Relaxed structures from a DFT study of the midpoint of the slip by 1/2[1-11] on (110) in a random bcc W0.833Re0.167 alloy

They can include metastable forms and reference structures, such as a clean host or a free molecule. Learned potentials proposed many of the starting structures, and made any amorphous part.

The alloy (Re12W60), relaxed in r2SCAN with the slip held at 50% of its length:
72
Lattice="7.2885 -5.1538 0 1.8221 10.3075 0 0.4555 -1.2884 13.5597" pbc="T T T"
Re 7.287 -1.271 1.04
Re 8.207 3.865 1.032
W 5.487 -3.885 1.101
W 1.821 -1.308 1.056
W 4.567 -1.31 1.067
W 0.912 1.289 1.109
W 3.633 1.266 1.099
W 6.38 1.286 1.101
W 2.703 3.874 1.123
W 5.464 3.852 1.108
W 4.563 6.443 1.099
W 1.815 6.479 1.101
W 6.842 -3.854 3.539
W 3.166 -1.259 3.484
W 5.931 -1.285 3.467
Re 2.284 1.308 3.543
W 5.013 1.296 3.52
W 7.756 1.255 3.532
Re 1.365 3.836 3.518
W 4.089 3.87 3.533
W 6.842 3.873 3.49
W 3.184 6.434 3.529
W 5.915 6.451 3.519
W 2.267 9.016 3.483
W 5.005 -2.573 5.737
W 7.751 -2.564 5.735
W 1.373 0.012 5.737
W 4.092 -0.004 5.742
W 6.841 -0.009 5.732
W 3.18 2.596 5.74
W 5.921 2.582 5.738
W 8.66 2.583 5.735
Re 5.021 5.15 5.737
Re 2.271 5.158 5.73
W 7.749 5.155 5.734
W 4.089 7.728 5.741
W 6.837 -3.861 7.972
W 3.183 -1.293 7.969
W 5.938 -1.289 7.967
W 2.263 1.295 7.976
W 5.008 1.293 7.953
W 7.753 1.288 7.952
Re 1.368 3.863 7.96
W 4.09 3.872 7.957
W 6.838 3.876 7.959
W 3.187 6.435 7.955
W 5.927 6.444 7.964
Re 2.272 9.022 7.963
W 5.013 -2.574 10.207
Re 7.731 -2.586 10.225
W 1.37 0.002 10.202
W 4.106 -0.006 10.207
W 6.836 -0.005 10.187
W 3.18 2.577 10.204
W 5.928 2.58 10.19
W 8.659 2.579 10.19
W 2.264 5.144 10.187
W 5.011 5.154 10.193
Re 7.756 5.153 10.189
W 4.094 7.727 10.193
W 6.839 -3.876 12.431
Re 3.18 -1.287 12.433
Re 5.935 -1.294 12.423
W 2.279 1.287 12.432
W 5.005 1.28 12.43
W 7.735 1.283 12.421
W 1.364 3.865 12.434
W 4.102 3.866 12.426
W 6.83 3.864 12.418
W 3.194 6.441 12.413
W 5.942 6.444 12.406
W 2.278 9.02 12.417

The alloy (Re12W60), relaxed in r2SCAN with the slip held at 50% of its length:
72
Lattice="7.2885 -5.1538 0 1.8221 10.3075 0 -0.4555 1.2884 13.5616" pbc="T T T"
W 4.551 -1.283 1.094
Re 7.283 -1.29 1.077
W 0.904 1.283 1.082
W 3.645 1.282 1.068
W 6.386 1.289 1.094
W 2.723 3.857 1.09
W 5.486 3.855 1.106
Re 8.21 3.851 1.121
W 1.819 6.44 1.113
W 4.547 6.449 1.11
W 7.289 6.452 1.094
W 3.64 9.012 1.113
Re 1.815 2.572 3.243
W 6.394 -2.559 3.312
W 5.464 0.009 3.292
W 2.72 0.052 3.323
W 4.562 2.573 3.317
W 3.62 5.116 3.309
Re 0.893 5.151 3.277
W 6.386 5.166 3.315
W 1.825 10.338 3.316
W 7.325 2.544 3.386
W 2.733 7.71 3.4
W 5.453 7.728 3.369
W 4.108 -0.017 5.742
W 6.858 0.019 5.705
W 0.459 2.576 5.711
W 3.164 2.569 5.71
W 7.755 5.133 5.737
W 2.264 5.197 5.722
W 4.994 5.181 5.73
W 5.02 -2.578 5.76
W 1.368 -0.06 5.766
W 5.911 2.597 5.76
Re 4.113 7.734 5.816
Re 1.36 7.771 5.814
Re 6.836 -3.862 7.973
W 3.203 -1.293 7.991
W 5.936 -1.283 7.972
W 2.271 1.285 7.961
W 5.023 1.287 7.972
Re 7.734 1.284 7.953
W 1.354 3.872 7.966
W 4.087 3.875 7.962
W 6.832 3.874 7.976
W 3.176 6.447 7.969
W 5.938 6.446 7.973
W 2.272 9.013 7.987
Re 5.025 -2.575 10.194
W 1.364 0.001 10.202
W 4.102 0.01 10.204
Re 6.815 -0.015 10.217
W 0.46 2.574 10.194
W 3.193 2.571 10.205
W 5.926 2.57 10.189
W 2.264 5.151 10.196
W 5.015 5.161 10.192
W 7.746 5.156 10.199
W 1.357 7.718 10.195
W 4.101 7.731 10.199
W 6.83 -3.868 12.427
W 3.201 -1.279 12.426
W 5.92 -1.297 12.428
Re 2.262 1.281 12.435
Re 5.035 1.274 12.444
W 7.745 1.294 12.436
W 1.358 3.868 12.426
W 4.1 3.855 12.429
W 6.834 3.859 12.432
W 3.196 6.446 12.434
W 5.925 6.435 12.442
W 2.276 9.025 12.439

The alloy (Re12W60), relaxed in r2SCAN with the slip held at 50% of its length:
72
Lattice="7.2885 -5.1538 0 1.8221 10.3075 0 1.3666 0 13.5604" pbc="T T T"
W 4.556 -1.278 1.097
Re 7.286 -1.296 1.103
W 0.912 1.28 1.107
W 3.644 1.283 1.099
W 6.387 1.286 1.111
W 2.719 3.859 1.109
W 5.467 3.863 1.115
Re 8.205 3.861 1.115
W 1.816 6.431 1.113
W 4.551 6.444 1.106
W 7.297 6.446 1.103
W 3.642 9.016 1.102
W 6.388 -2.569 3.328
W 2.723 0.001 3.339
W 5.476 -0.002 3.317
Re 8.21 0.005 3.348
Re 1.817 2.58 3.33
W 4.552 2.579 3.333
W 7.294 2.574 3.333
W 3.625 5.149 3.341
W 6.382 5.163 3.318
W 9.116 5.163 3.34
W 2.723 7.724 3.337
W 5.459 7.727 3.333
W 7.286 -1.302 5.542
W 3.651 1.308 5.543
W 5.469 3.872 5.539
W 8.202 3.856 5.535
Re 1.805 6.434 5.549
Re 4.553 6.458 5.486
W 4.549 -1.285 5.557
W 0.9 1.294 5.604
W 6.41 1.272 5.564
W 2.75 3.902 5.591
W 7.259 6.438 5.577
W 3.651 9.028 5.589
W 8.655 2.562 7.945
W 5.003 5.168 7.929
W 5.026 -2.566 8.006
W 7.748 -2.575 7.996
W 4.079 0.006 7.972
W 6.837 -0.01 7.989
W 3.173 2.58 7.995
W 5.921 2.578 7.974
Re 2.291 5.15 8.002
W 7.762 5.161 7.973
W 4.093 7.729 7.958
Re 1.363 0.007 8.055
Re 6.839 -3.86 10.219
W 3.189 -1.296 10.215
W 5.921 -1.279 10.213
Re 8.642 -1.299 10.224
W 2.277 1.291 10.212
W 5.013 1.283 10.225
W 7.748 1.285 10.197
W 4.094 3.865 10.205
W 6.839 3.873 10.196
W 9.57 3.861 10.198
W 3.179 6.431 10.187
W 5.922 6.439 10.201
W 5.024 -2.571 12.426
W 7.745 -2.581 12.436
W 1.364 -0.002 12.426
Re 4.088 -0.002 12.432
Re 6.857 -0.015 12.438
W 3.181 2.583 12.439
W 5.922 2.566 12.432
W 8.652 2.567 12.435
W 7.748 5.143 12.438
W 2.279 5.161 12.431
W 5.014 5.156 12.429
W 4.097 7.734 12.435

The alloy (Re12W60), relaxed in r2SCAN with the slip held at 50% of its length:
72
Lattice="7.2885 -5.1538 0 1.8221 10.3075 0 -1.3666 0 13.5612" pbc="T T T"
W 5.472 -3.865 1.111
W 1.817 -1.295 1.108
W 4.553 -1.282 1.1
Re 7.292 -1.29 1.102
W 0.913 1.282 1.095
W 3.645 1.28 1.103
W 6.386 1.288 1.115
W 2.721 3.861 1.108
W 5.466 3.86 1.119
Re 8.202 3.867 1.105
W 1.819 6.434 1.111
W 4.552 6.44 1.106
W 3.642 -2.581 3.35
W 6.385 -2.571 3.333
W 0 0.004 3.347
W 2.727 0 3.34
W 5.474 -0.007 3.339
Re 1.819 2.578 3.33
W 4.555 2.581 3.346
W 7.294 2.572 3.348
Re 0.907 5.165 3.34
W 3.629 5.156 3.346
W 6.379 5.163 3.344
W 2.732 7.727 3.34
W 2.727 3.878 5.543
W 5.46 -3.854 5.582
W 1.821 -1.298 5.569
W 4.559 -1.288 5.583
W 7.294 -1.283 5.567
W 0.909 1.301 5.574
W 3.639 1.28 5.569
W 6.389 1.281 5.56
W 5.466 3.873 5.57
W 8.198 3.871 5.565
Re 4.563 6.44 5.571
Re 1.817 6.459 5.561
Re -0.015 -0.012 7.744
Re 0.928 5.166 7.716
W 3.628 -2.592 7.823
W 6.416 -2.543 7.825
W 2.715 -0.007 7.825
W 5.483 0 7.842
W 1.812 2.574 7.791
W 4.561 2.589 7.776
W 7.297 2.581 7.784
W 3.602 5.14 7.777
W 6.393 5.171 7.826
W 2.732 7.724 7.768
W 3.2 -1.28 10.236
W -0.48 1.287 10.18
W 5.013 1.279 10.217
W 1.358 3.866 10.173
W 4.102 3.874 10.211
W 6.824 3.858 10.223
W 0.426 6.412 10.17
W 3.224 6.457 10.202
W 2.287 9.02 10.182
Re 5.899 -1.315 10.305
W 2.288 1.294 10.257
Re 5.938 6.456 10.272
W 5.013 -2.585 12.444
Re 1.348 -0.002 12.428
W 6.837 0.005 12.433
W 0.447 2.575 12.448
W 3.185 2.57 12.447
W 5.923 2.567 12.448
W 5.017 5.148 12.447
W 7.756 5.143 12.44
W 2.274 5.16 12.429
W 1.367 7.73 12.432
W 4.106 7.745 12.445
Re 4.12 -0.007 12.469

The alloy (Re12W60), relaxed in r2SCAN with the slip held at 50% of its length:
72
Lattice="7.2885 -5.1538 0 1.8221 10.3075 0 0.4555 -1.2884 13.5618" pbc="T T T"
W 5.468 -3.853 1.102
W 1.815 -1.298 1.113
W 4.569 -1.291 1.099
Re 7.296 -1.291 1.099
W 0.898 1.288 1.117
W 3.641 1.284 1.123
W 6.392 1.286 1.133
W 2.716 3.861 1.116
W 5.469 3.861 1.125
Re 8.206 3.859 1.129
W 1.815 6.431 1.113
W 4.553 6.444 1.118
W 7.293 -5.146 3.342
W 6.386 -2.568 3.333
W 2.727 -0.008 3.337
W 5.472 -0.002 3.331
Re 8.195 0.012 3.339
Re 1.82 2.579 3.325
W 3.626 5.153 3.341
W 6.383 5.162 3.343
W 3.639 -2.584 3.35
W 4.556 2.583 3.357
W 7.299 2.578 3.352
W 2.726 7.718 3.356
W 5.475 -3.862 5.581
W 1.813 -1.292 5.585
W 4.557 -1.286 5.582
W 7.299 -1.28 5.559
W 0.916 1.297 5.585
W 3.632 1.286 5.572
W 6.392 1.278 5.586
W 2.716 3.889 5.574
W 5.459 3.867 5.565
W 8.197 3.866 5.573
Re 4.564 6.441 5.579
Re 1.821 6.457 5.58
Re 7.296 -5.153 7.8
W 3.644 -2.569 7.802
W 6.373 -2.559 7.817
W 2.736 -0.014 7.83
W 5.476 -0.007 7.816
Re 8.194 -0.005 7.822
W 1.81 2.583 7.793
W 4.556 2.582 7.788
W 7.3 2.58 7.793
W 3.633 5.16 7.791
W 6.384 5.162 7.79
W 2.727 7.722 7.794
Re 5.461 -3.868 9.938
W 1.822 -1.287 10.048
Re 7.28 -1.339 10.022
W 0.893 1.315 10.033
W 3.651 1.306 10.019
W 6.386 1.296 10.023
W 2.726 3.866 10.012
W 5.48 3.876 10.02
W 8.205 3.873 10.034
W 1.804 6.433 10.03
W 4.551 6.432 10.003
W 4.577 -1.309 10.16
W 6.823 -3.885 12.402
W 1.346 3.852 12.414
W 4.107 3.865 12.441
W 5.936 6.49 12.396
W 2.275 9.025 12.449
Re 3.182 -1.311 12.519
Re 5.947 -1.239 12.53
W 2.282 1.269 12.455
W 5.011 1.253 12.453
W 7.752 1.293 12.463
W 6.826 3.849 12.47
W 3.194 6.432 12.452
